Relaxed structures from a DFT study of interstitial N next to interstitial N in GaN (P63mc)

They can include metastable forms, forms that only their symmetry keeps from distorting, and reference structures, such as a clean host or a free molecule. Many lattices were held, and may come from another functional. Learned potentials proposed many of the starting structures, and made any amorphous part.

A supercell with the defect (78 Ga and 80 N atoms, charge +1, net moment 1 μB), relaxed in HSE06:
158
Lattice="11.1438 -2.7574 5.1846 -1.592 -8.2721 10.3692 6.3679 -5.5148 -10.3692" pbc="T T T"
N 7.529 -6.186 -8.596
Ga 6.214 -7.346 -7.761
N 9.585 -7.368 -5.83
N 12.751 -7.357 -5.799
N 6.361 -7.34 -5.831
N 4.778 -4.583 -5.81
Ga 6.372 -9.181 -5.181
Ga 4.769 -6.419 -5.173
Ga 7.97 -6.43 -5.222
Ga 11.165 -6.417 -5.16
N 7.976 -6.434 -3.263
N 6.377 -9.183 -3.234
N 9.55 -9.188 -3.221
N 12.699 -9.179 -3.212
N 15.807 -9.157 -3.224
N 4.786 -6.433 -3.228
N 11.144 -6.422 -3.214
N 3.204 -3.669 -3.2
N 6.385 -3.677 -3.229
Ga 4.77 -10.069 -2.601
Ga 7.964 -10.099 -2.579
Ga 11.129 -10.112 -2.574
Ga 14.264 -10.108 -2.564
Ga 9.557 -7.35 -2.592
Ga 6.387 -7.346 -2.602
Ga 12.728 -7.345 -2.572
Ga 15.882 -7.319 -2.578
Ga 4.804 -4.603 -2.588
Ga 7.978 -4.602 -2.603
N 6.238 -12.561 -0.74
N 4.732 -9.973 -0.651
N 7.975 -10.118 -0.628
N 11.148 -10.109 -0.624
N 14.322 -10.099 -0.62
N 6.412 -7.362 -0.649
N 9.571 -7.357 -0.641
N 3.175 -7.295 -0.631
N 12.749 -7.345 -0.622
N 4.854 -4.646 -0.641
N 7.999 -4.61 -0.65
N 11.17 -4.587 -0.613
N 3.469 -1.99 -0.539
Ga 0.911 -0.464 -0.209
Ga 7.946 -11.969 -0.001
Ga 11.152 -11.939 0.012
Ga 14.33 -11.934 0.005
Ga 4.664 -11.742 0.017
Ga 6.387 -9.185 -0.002
Ga 9.559 -9.191 0.009
Ga 12.734 -9.179 0.019
Ga 4.821 -6.473 0.002
Ga 7.989 -6.44 0.001
Ga 11.154 -6.436 -0.001
Ga 14.334 -6.425 0.023
Ga 6.422 -3.698 0.006
Ga 3.272 -3.833 0.063
N 2.566 -1.202 0.162
N 2.274 -1.447 1.449
N 9.546 -3.652 1.927
N 9.726 -14.723 1.981
N 7.962 -11.982 1.951
N 4.71 -11.861 1.961
N 11.145 -11.942 1.963
N 14.323 -11.919 1.956
N 3.159 -9.158 1.966
N 6.386 -9.216 1.955
N 9.56 -9.194 1.962
N 12.739 -9.173 1.971
N 4.824 -6.507 1.953
N 1.592 -6.417 1.971
N 7.985 -6.446 1.955
N 11.159 -6.443 1.953
N 3.305 -3.85 2.001
N 6.404 -3.693 1.958
Ga 11.103 -4.606 2.534
Ga 9.569 -12.883 2.606
Ga 12.745 -12.85 2.598
Ga 6.312 -12.738 2.603
Ga 7.979 -10.125 2.592
Ga 11.153 -10.104 2.6
Ga 14.33 -10.089 2.601
Ga 4.752 -10.047 2.616
Ga 6.41 -7.392 2.601
Ga 9.568 -7.361 2.604
Ga 3.189 -7.334 2.606
Ga 12.751 -7.34 2.612
Ga 4.879 -4.709 2.629
Ga 1.611 -4.582 2.609
Ga 7.983 -4.609 2.585
Ga 6.501 -1.861 2.623
Ga 3.553 -2.062 2.673
N 6.37 -12.854 4.535
N 7.974 -10.114 4.547
N 7.872 -4.613 4.535
N 10.912 -4.595 4.468
N 14.318 -15.601 4.558
N 9.556 -12.866 4.555
N 12.731 -12.843 4.554
N 1.6 -10.1 4.579
N 4.779 -10.099 4.564
N 11.148 -10.097 4.556
N 6.379 -7.363 4.553
N 3.198 -7.35 4.558
N 9.566 -7.341 4.56
N 12.747 -7.309 4.572
N 1.592 -4.582 4.554
N 4.772 -4.617 4.572
Ga 12.719 -14.672 5.209
Ga 4.775 -11.941 5.194
Ga 7.968 -11.946 5.19
Ga 11.139 -11.931 5.199
Ga 14.287 -11.873 5.2
Ga 3.194 -9.183 5.209
Ga 6.384 -9.194 5.188
Ga 9.558 -9.18 5.189
Ga 12.723 -9.164 5.202
Ga 4.791 -6.452 5.209
Ga 1.615 -6.422 5.184
Ga 7.959 -6.442 5.192
Ga 11.147 -6.394 5.194
Ga 3.183 -3.698 5.207
Ga 6.324 -3.676 5.211
Ga 9.369 -3.659 5.201
N 7.974 -11.944 7.142
N 6.39 -9.188 7.136
N 9.567 -9.176 7.142
N 1.626 -6.418 7.133
N 7.961 -6.423 7.144
N 11.16 -6.397 7.143
N 12.71 -14.675 7.156
N 11.142 -11.93 7.152
N 3.205 -9.195 7.17
N 4.788 -6.44 7.159
Ga -0.001 -7.261 7.709
Ga 9.563 -12.855 7.795
Ga 12.726 -12.842 7.802
Ga 1.629 -10.114 7.804
Ga 4.818 -10.115 7.775
Ga 7.98 -10.105 7.768
Ga 11.151 -10.098 7.792
Ga 3.197 -7.356 7.791
Ga 6.381 -7.357 7.788
Ga 9.558 -7.34 7.772
N 4.9 -10.137 9.722
N 8.007 -10.106 9.712
N 3.19 -7.371 9.75
N 6.377 -7.347 9.739
N 9.557 -7.328 9.72
N 11.166 -10.106 9.754
Ga 9.569 -9.164 10.345
Ga 7.974 -11.938 10.35
Ga 11.162 -11.939 10.407
Ga 3.404 -9.177 10.411
Ga 6.449 -9.182 10.371
N 6.434 -9.172 12.326
N 9.545 -9.144 12.287
N 11.162 -11.931 12.412
Ga 7.999 -10.094 12.96
